Relaxed point defects in Mg3TeSe2 (Cc)

Each is one defect in a periodic cell, named by the atoms that it adds and removes. Nearby atoms may have rearranged, and its site needn't be the most stable one. Unless it was free, the lattice is the bulk crystal's, which may come from another functional.

Mn in place of one Mg atom (Mg23MnSe16Te8, charge -3, atomic moments summing to 4.1 μB), loosely relaxed in r2SCAN+rVV10:
48
Lattice="-6.1921 6.4696 7.0344 -6.1921 -6.4696 7.0344 8.7307 6.4696 7.0316" pbc="T T T"
Mg -0.986 3.074 3.502
Mg -1.34 -1.076 3.568
Se -2.353 1.11 4.502
Se 1.383 3.285 4.524
Mg -5.82 3.788 6.904
Mg -6.104 -5.617 6.98
Mg -2.391 -3.044 7.103
Mg -2.586 0.981 7.084
Mg 1.518 3.334 7.13
Mg -2.171 5.234 7.198
Mg 5.034 5.243 7.236
Se -3.813 -1.092 7.911
Te 0.08 1.079 7.908
Se 3.961 2.985 7.863
Se -3.506 3.196 7.989
Se 0.239 5.366 8.118
Se 7.443 5.427 8.055
Mg 4 3.076 10.433
Mg -3.73 -1.092 10.457
Mg -3.55 3.043 10.55
Mg 3.997 7.707 10.532
Mg 0.18 9.549 10.486
Mg -7.195 1.225 10.684
Mg 0.152 1.203 10.662
Mg -3.559 7.669 10.738
Mg 0.115 5.388 10.897
Te -8.499 -1.116 11.447
Se 2.584 1.171 11.439
Se -1.17 3.224 11.429
Te 2.832 5.37 11.405
Se -1.128 7.581 11.437
Se 2.561 9.634 11.409
Te -1.113 -1.136 11.467
Se -8.569 3.233 11.547
Te -4.868 5.32 11.492
Se -4.795 1.016 11.552
Mg -0.648 3.929 13.934
Mn 1.926 5.351 13.999
Mg -0.812 7.078 13.994
Mg -4.865 1.025 14.159
Mg -4.746 5.222 14.279
Te -2.206 1.303 14.827
Se -6.119 3.154 14.947
Te -9.708 1.064 15.026
Se 1.585 3.021 15.038
Te 1.669 7.879 15.006
Se -2.42 5.394 15.226
Mg -2.511 5.391 17.846

Mn in place of one Mg atom (Mg23MnSe16Te8, charge -2, atomic moments summing to 3.9 μB), loosely relaxed in r2SCAN+rVV10:
48
Lattice="-6.1921 6.4696 7.0344 -6.1921 -6.4696 7.0344 8.7307 6.4696 7.0316" pbc="T T T"
Mg -1.278 -1.041 3.505
Se -2.293 1.162 4.401
Se 1.416 3.228 4.547
Mg -6.168 -5.458 7.03
Mg -2.453 1.064 6.97
Mg -5.991 3.384 7.024
Mg 1.49 3.358 7.104
Mg -2.247 5.245 7.202
Mg 5.131 5.27 7.176
Mn -6.091 -1.255 7.505
Se -3.512 -1.079 7.839
Se 7.587 5.379 7.942
Te 0.138 1.11 7.966
Se -3.583 3.176 7.953
Se 3.897 3.152 7.987
Se 0.187 5.391 8.034
Mg -4.02 -1.098 10.348
Mg -7.109 -3.242 10.482
Mg -3.51 3.057 10.537
Mg 3.964 3.153 10.583
Mg 0.188 9.639 10.58
Mg -7.215 1.137 10.672
Mg 0.164 1.158 10.725
Mg 0.131 5.394 10.66
Mg 3.972 7.645 10.698
Mg -3.516 7.663 10.717
Te -1.262 -1.109 11.447
Se -1.111 3.276 11.431
Te -8.612 -1.122 11.482
Se -4.811 1.081 11.529
Se 2.633 1.087 11.477
Se -8.523 3.251 11.454
Te -4.83 5.329 11.467
Se -1.067 7.549 11.451
Se 2.621 9.733 11.474
Te 2.704 5.368 11.642
Mg -8.426 3.362 14.024
Mg -0.891 3.521 14.002
Mg -1.125 7.492 14.035
Mg -4.912 1.059 14.096
Mg -4.759 5.246 14.248
Te -9.746 1.109 14.99
Te -2.279 1.198 14.961
Se 1.405 3.047 14.992
Se -6.05 3.168 15.023
Se -2.326 5.421 15.005
Te 1.453 7.62 14.97
Mg -2.5 5.402 17.571

Mn in place of one Mg atom (Mg23MnSe16Te8, atomic moments summing to 4.5 μB), loosely relaxed in r2SCAN+rVV10:
48
Lattice="-6.1921 6.4696 7.0344 -6.1921 -6.4696 7.0344 8.7307 6.4696 7.0316" pbc="T T T"
Mg -1.235 -1.065 3.506
Mg -1.037 3.098 3.526
Se -2.347 1.07 4.442
Se 1.369 3.286 4.461
Mg -6.188 -5.408 7.03
Mg -2.468 1.065 7.022
Mg -5.999 3.376 7.042
Mg 1.465 3.369 7.047
Mn -6.016 -1.229 7.2
Mg -2.272 5.243 7.195
Mg 5.169 5.249 7.181
Te 0.145 1.107 7.949
Se -3.589 -1.077 7.953
Se -3.59 3.177 7.973
Se 3.874 3.177 7.981
Se 0.167 5.396 7.981
Se 7.609 5.396 7.959
Mg -3.713 -1.069 10.537
Mg -3.5 3.091 10.559
Mg 3.958 3.089 10.567
Mg 0.036 5.404 10.561
Mg 0.222 9.566 10.555
Mg -7.243 1.213 10.701
Mg 0.207 1.216 10.703
Mg -3.514 7.689 10.707
Mg 3.94 7.691 10.712
Te -8.545 -1.114 11.477
Te -1.098 -1.115 11.463
Se -4.807 1.07 11.488
Se 2.646 1.067 11.483
Se -8.55 3.286 11.475
Se -1.094 3.287 11.494
Te -4.814 5.354 11.466
Te 2.652 5.351 11.49
Se -1.077 7.542 11.491
Se 2.63 9.762 11.488
Mg -4.923 1.065 14.067
Mg -8.464 3.367 14.061
Mg -0.998 3.38 14.081
Mg -1.191 7.532 14.072
Mg -4.747 5.245 14.218
Te -9.766 1.107 14.988
Te -2.307 1.113 14.995
Se -6.057 3.178 15.003
Se 1.417 3.185 15.002
Se -2.311 5.399 15.007
Te 1.433 7.566 14.979
Mg -2.427 5.403 17.586

Mn in place of one Mg atom (Mg23MnSe16Te8, charge +2, atomic moments summing to 3.1 μB), loosely relaxed in r2SCAN+rVV10:
48
Lattice="-6.1921 6.4696 7.0344 -6.1921 -6.4696 7.0344 8.7307 6.4696 7.0316" pbc="T T T"
Mg -1.202 -1.062 3.487
Mg -1 3.109 3.542
Se -2.321 1.075 4.41
Se 1.378 3.273 4.473
Mg -6.169 -5.471 7.014
Mg -2.45 1.152 6.976
Mg -5.932 3.459 7.015
Mg 1.471 3.345 7.059
Mn -6.026 -1.246 7.214
Mg 5.148 5.222 7.16
Mg -2.227 5.262 7.208
Se -3.702 -1.006 7.906
Te 0.138 1.082 7.944
Se 7.586 5.38 7.944
Se 3.895 3.149 8.023
Se -3.57 3.211 7.976
Se 0.213 5.386 8.022
Mg 0.199 9.581 10.533
Mg -3.776 -1.063 10.584
Mg 3.971 3.019 10.598
Mg -3.484 3.103 10.563
Mg -0.047 5.388 10.578
Mg 0.18 1.2 10.696
Mg -3.499 7.69 10.714
Mg 3.98 7.794 10.737
Mg -7.218 1.185 10.764
Te -1.148 -1.115 11.429
Se -8.541 3.284 11.426
Te -8.544 -1.118 11.462
Se -4.797 1.092 11.504
Se 2.616 1.055 11.486
Se -1.086 3.264 11.522
Te -4.791 5.361 11.455
Se -1.053 7.547 11.506
Se 2.597 9.782 11.492
Te 2.663 5.413 11.598
Mg -8.488 3.346 14.012
Mg -4.951 1.083 14.091
Mg -1.03 3.347 14.087
Mg -1.26 7.486 14.052
Mg -4.75 5.228 14.206
Se 1.486 3.223 14.939
Te 1.533 7.502 14.892
Te -9.763 1.113 14.987
Te -2.326 1.068 15.03
Se -6.103 3.195 14.991
Se -2.301 5.368 15.022
Mg -2.444 5.407 17.594

Mn in place of one Mg atom (Mg23MnSe16Te8, charge +1, atomic moments summing to 3.9 μB), relaxed in HSE06:
48
Lattice="-6.1921 6.4696 7.0344 -6.1921 -6.4696 7.0344 8.7307 6.4696 7.0316" pbc="T T T"
Mg -1.212 -1.069 3.504
Mg -1.015 3.101 3.522
Se -2.321 1.073 4.436
Se 1.373 3.287 4.463
Mg -6.169 -5.432 7.038
Mg -2.438 1.081 7.017
Mg -5.967 3.416 7.036
Mg 1.457 3.356 7.056
Mn -5.99 -1.249 7.239
Mg -2.255 5.242 7.19
Mg 5.174 5.235 7.175
Se -3.576 -1.086 7.913
Te 0.153 1.098 7.953
Se -3.579 3.177 7.966
Se 3.861 3.198 8.039
Se 0.179 5.39 8.008
Se 7.608 5.391 7.961
Mg -3.707 -1.083 10.532
Mg 0.203 9.581 10.549
Mg -3.503 3.101 10.556
Mg 3.964 3.066 10.624
Mg -0.063 5.411 10.579
Mg -7.216 1.173 10.692
Mg 0.196 1.21 10.697
Mg -3.528 7.687 10.693
Mg 3.989 7.795 10.732
Se -8.529 3.26 11.442
Te -8.538 -1.118 11.452
Te -1.109 -1.108 11.462
Se -4.796 1.06 11.474
Se 2.632 1.07 11.498
Se -1.104 3.27 11.518
Te -4.806 5.356 11.461
Te 2.614 5.46 11.531
Se -1.097 7.566 11.506
Se 2.611 9.789 11.497
Mg -8.445 3.331 14.046
Mg -4.934 1.062 14.069
Mg -1.029 3.358 14.099
Mg -1.259 7.536 14.074
Mg -4.752 5.244 14.209
Te 1.442 7.528 14.849
Te -9.756 1.093 14.976
Te -2.328 1.068 15.026
Se -6.054 3.176 15
Se 1.422 3.189 14.963
Se -2.315 5.39 15.014
Mg -2.432 5.419 17.588

Mn in place of one Mg atom (Mg23MnSe16Te8, atomic moments summing to 4.5 μB), relaxed in HSE06:
48
Lattice="-6.1921 6.4696 7.0344 -6.1921 -6.4696 7.0344 8.7307 6.4696 7.0316" pbc="T T T"
Mg -1.233 -1.069 3.51
Mg -1.043 3.099 3.528
Se -2.347 1.068 4.448
Se 1.366 3.285 4.459
Mg -6.186 -5.403 7.033
Mg -2.463 1.066 7.028
Mg -6.005 3.367 7.047
Mg 1.459 3.367 7.048
Mn -6.015 -1.222 7.187
Mg -2.279 5.247 7.188
Mg 5.173 5.25 7.18
Te 0.147 1.106 7.95
Se -3.581 -1.073 7.96
Se -3.592 3.178 7.973
Se 3.871 3.178 7.977
Se 0.16 5.397 7.975
Se 7.615 5.399 7.961
Mg -3.703 -1.071 10.542
Mg -3.504 3.095 10.562
Mg 3.953 3.1 10.567
Mg 0.043 5.401 10.559
Mg 0.221 9.568 10.559
Mg -7.245 1.213 10.694
Mg 0.209 1.215 10.7
Mg -3.515 7.687 10.703
Mg 3.941 7.685 10.706
Te -8.542 -1.111 11.472
Te -1.092 -1.112 11.464
Se -4.809 1.066 11.487
Se 2.65 1.068 11.484
Se -8.553 3.283 11.485
Se -1.094 3.287 11.493
Te -4.813 5.358 11.464
Te 2.649 5.361 11.493
Se -1.076 7.538 11.489
Se 2.633 9.756 11.491
Mg -4.918 1.065 14.07
Mg -8.467 3.365 14.072
Mg -1.002 3.372 14.081
Mg -1.186 7.534 14.071
Mg -4.747 5.248 14.215
Te -9.769 1.106 14.989
Te -2.309 1.11 14.989
Se -6.056 3.179 15.005
Se 1.413 3.185 15.004
Se -2.307 5.399 15.004
Te 1.432 7.558 14.973
Mg -2.424 5.4 17.586

Mn in place of one Mg atom (Mg23MnSe16Te8, charge -1, atomic moments summing to 4.2 μB), relaxed in HSE06:
48
Lattice="-6.1921 6.4696 7.0344 -6.1921 -6.4696 7.0344 8.7307 6.4696 7.0316" pbc="T T T"
Mg -1.265 -1.033 3.499
Se -2.283 1.182 4.357
Se 1.406 3.206 4.558
Mg -2.389 1.123 6.92
Mg -6.011 3.361 7.027
Mg 1.49 3.371 7.114
Mg 5.162 5.243 7.121
Mg -2.286 5.265 7.216
Mn -5.909 -1.263 7.594
Se -3.393 -1.035 7.833
Se 7.603 5.39 7.935
Te 0.17 1.109 7.978
Se -3.588 3.176 7.955
Se 3.892 3.188 8.024
Se 0.158 5.394 8.017
Mg -4.088 -1.118 10.323
Mg -7.098 -3.184 10.442
Mg -3.501 3.077 10.546
Mg -7.202 1.155 10.637
Mg 3.946 3.145 10.626
Mg 0.152 5.394 10.619
Mg 0.169 9.619 10.59
Mg 0.148 1.141 10.738
Mg -3.5 7.659 10.717
Mg 3.954 7.647 10.751
Te -1.294 -1.125 11.417
Se -8.519 3.264 11.435
Te -4.83 5.336 11.448
Te -8.573 -1.09 11.501
Se -4.804 1.089 11.521
Se 2.623 1.061 11.464
Se -1.093 3.283 11.471
Se -1.061 7.523 11.491
Se 2.614 9.755 11.47
Te 2.695 5.36 11.685
Mg 2.53 1.055 14.042
Mg -8.413 3.351 14.006
Mg -4.911 1.049 14.09
Mg -1.041 3.351 14.056
Mg -1.196 7.545 14.074
Mg -4.76 5.245 14.206
Se 1.358 3.135 14.93
Te 1.422 7.571 14.944
Te -9.779 1.136 14.993
Te -2.314 1.083 15.02
Se -6.035 3.166 15.022
Se -2.319 5.396 14.992
Mg -2.441 5.399 17.577

Mn in place of one Mg atom (Mg23MnSe16Te8, charge -3, atomic moments summing to 4.3 μB), loosely relaxed in HSE06:
48
Lattice="-6.1921 6.4696 7.0344 -6.1921 -6.4696 7.0344 8.7307 6.4696 7.0316" pbc="T T T"
Mg -0.992 3.076 3.516
Mg -1.336 -1.074 3.569
Se -2.359 1.107 4.5
Se 1.385 3.286 4.527
Mg -5.815 3.794 6.898
Mg -6.1 -5.623 6.983
Mg -2.382 -3.055 7.099
Mg -2.57 0.992 7.084
Mg 1.52 3.338 7.135
Mg -2.174 5.239 7.198
Mg 5.026 5.249 7.235
Se -3.774 -1.088 7.923
Te 0.086 1.083 7.907
Se 3.966 2.986 7.857
Se -3.504 3.196 7.992
Se 0.239 5.371 8.116
Se 7.436 5.421 8.055
Mg 3.999 3.073 10.422
Mg -3.715 -1.092 10.471
Mg 3.997 7.708 10.516
Mg 0.174 9.555 10.488
Mg -3.556 3.053 10.552
Mg -7.2 1.224 10.688
Mg 0.154 1.195 10.655
Mg -3.56 7.669 10.731
Mg 0.108 5.383 10.91
Se 2.585 1.169 11.44
Se -1.173 3.214 11.413
Te 2.835 5.371 11.37
Se -1.131 7.582 11.435
Se 2.559 9.633 11.403
Te -8.494 -1.113 11.457
Te -1.106 -1.134 11.468
Se -4.797 1.019 11.55
Se -8.57 3.236 11.541
Te -4.869 5.328 11.493
Mg -0.675 3.91 13.938
Mn 1.917 5.344 14.001
Mg -0.803 7.047 13.986
Mg -4.854 1.026 14.158
Mg -4.754 5.229 14.277
Te -2.204 1.294 14.828
Se -6.115 3.154 14.948
Te -9.708 1.067 15.025
Te 1.657 7.918 15.017
Se 1.57 2.997 15.053
Se -2.437 5.403 15.238
Mg -2.506 5.39 17.853

Mn in place of one Mg atom (Mg23MnSe16Te8, charge -2, atomic moments summing to 4.5 μB), relaxed in HSE06:
48
Lattice="-6.1921 6.4696 7.0344 -6.1921 -6.4696 7.0344 8.7307 6.4696 7.0316" pbc="T T T"
Mg -1.282 -1.011 3.524
Se -2.208 1.283 4.285
Se 1.479 3.157 4.685
Mg -2.343 1.123 6.846
Mg -6.001 3.379 7.006
Mg 5.188 5.238 7.111
Mg 1.509 3.366 7.199
Mg -2.322 5.285 7.25
Mn -5.958 -1.274 7.81
Se -3.356 -1.003 7.778
Se -3.587 3.158 7.941
Te 0.172 1.111 8.026
Se 0.131 5.394 8.042
Se 7.624 5.387 7.953
Se 3.918 3.204 8.072
Mg -6.902 -2.919 10.297
Mg -4.336 -1.175 10.258
Mg -3.52 3.061 10.533
Mg -7.126 0.992 10.553
Mg 0.191 5.386 10.646
Mg 0.162 9.626 10.607
Mg 3.995 3.148 10.667
Mg -3.5 7.656 10.733
Mg 0.132 1.118 10.781
Mg 4.011 7.633 10.773
Te -1.306 -1.139 11.426
Se 2.628 1.065 11.446
Se -8.45 3.202 11.39
Se -1.115 3.286 11.443
Te -4.829 5.327 11.441
Te -8.639 -1.097 11.548
Se -1.055 7.507 11.483
Se 2.621 9.735 11.451
Se -4.775 1.089 11.563
Te 2.731 5.357 11.731
Mg 2.523 1.042 14.021
Mg -1.119 3.308 14.023
Mg -8.396 3.394 13.959
Mg -4.931 1.047 14.114
Mg -1.245 7.563 14.06
Mg -4.787 5.255 14.203
Se 1.263 3.077 14.814
Te 1.373 7.616 14.863
Te -2.342 1.047 15.044
Te -9.787 1.187 15
Se -6.038 3.17 15.038
Se -2.337 5.391 14.98
Mg -2.462 5.394 17.571

Mn in place of one Mg atom (Mg23MnSe16Te8, charge +2, atomic moments summing to 3.3 μB), relaxed in HSE06:
48
Lattice="-6.1921 6.4696 7.0344 -6.1921 -6.4696 7.0344 8.7307 6.4696 7.0316" pbc="T T T"
Mg -1.297 -1.048 3.516
Mg -1.034 3.097 3.536
Se -2.355 1.089 4.474
Se 1.356 3.33 4.482
Mg -2.528 1.054 7.047
Mg -5.953 3.397 7.015
Mg 1.493 3.379 7.063
Mn -5.985 -1.31 7.249
Mg -2.26 5.222 7.168
Mg 5.187 5.23 7.178
Te 0.17 1.007 7.807
Se -3.588 -1.121 7.959
Se -3.588 3.188 8.023
Se 3.88 3.19 8.044
Se 0.164 5.361 8.002
Mg 0.239 9.582 10.547
Mg -3.706 -1.047 10.56
Mg -3.513 3.114 10.609
Mg 3.966 3.12 10.636
Mg -0.055 5.44 10.561
Mg -7.225 1.176 10.668
Mg 0.226 1.221 10.715
Mg -3.5 7.809 10.681
Mg 3.976 7.823 10.713
Te -8.538 -1.106 11.442
Te -1.081 -1.087 11.428
Se -4.815 1.092 11.477
Se 2.645 1.105 11.481
Se -8.531 3.262 11.454
Se -1.095 3.281 11.476
Te -4.848 5.497 11.483
Se -1.098 7.593 11.482
Se 2.628 9.833 11.479
Te 2.59 5.512 11.584
Mg -1.254 7.538 14.041
Mg -4.934 1.013 14.063
Mg 2.528 1.006 14.068
Mg -8.461 3.316 14.058
Mg -0.996 3.318 14.078
Mg -4.671 5.107 14.307
Te 1.463 7.486 14.798
Te -9.789 1.056 14.975
Te -2.326 1.057 15.009
Se -6.067 3.119 14.992
Se 1.425 3.145 14.987
Se -2.258 5.371 14.992
Se 1.422 11.819 15.014
Mg -2.413 5.452 17.572
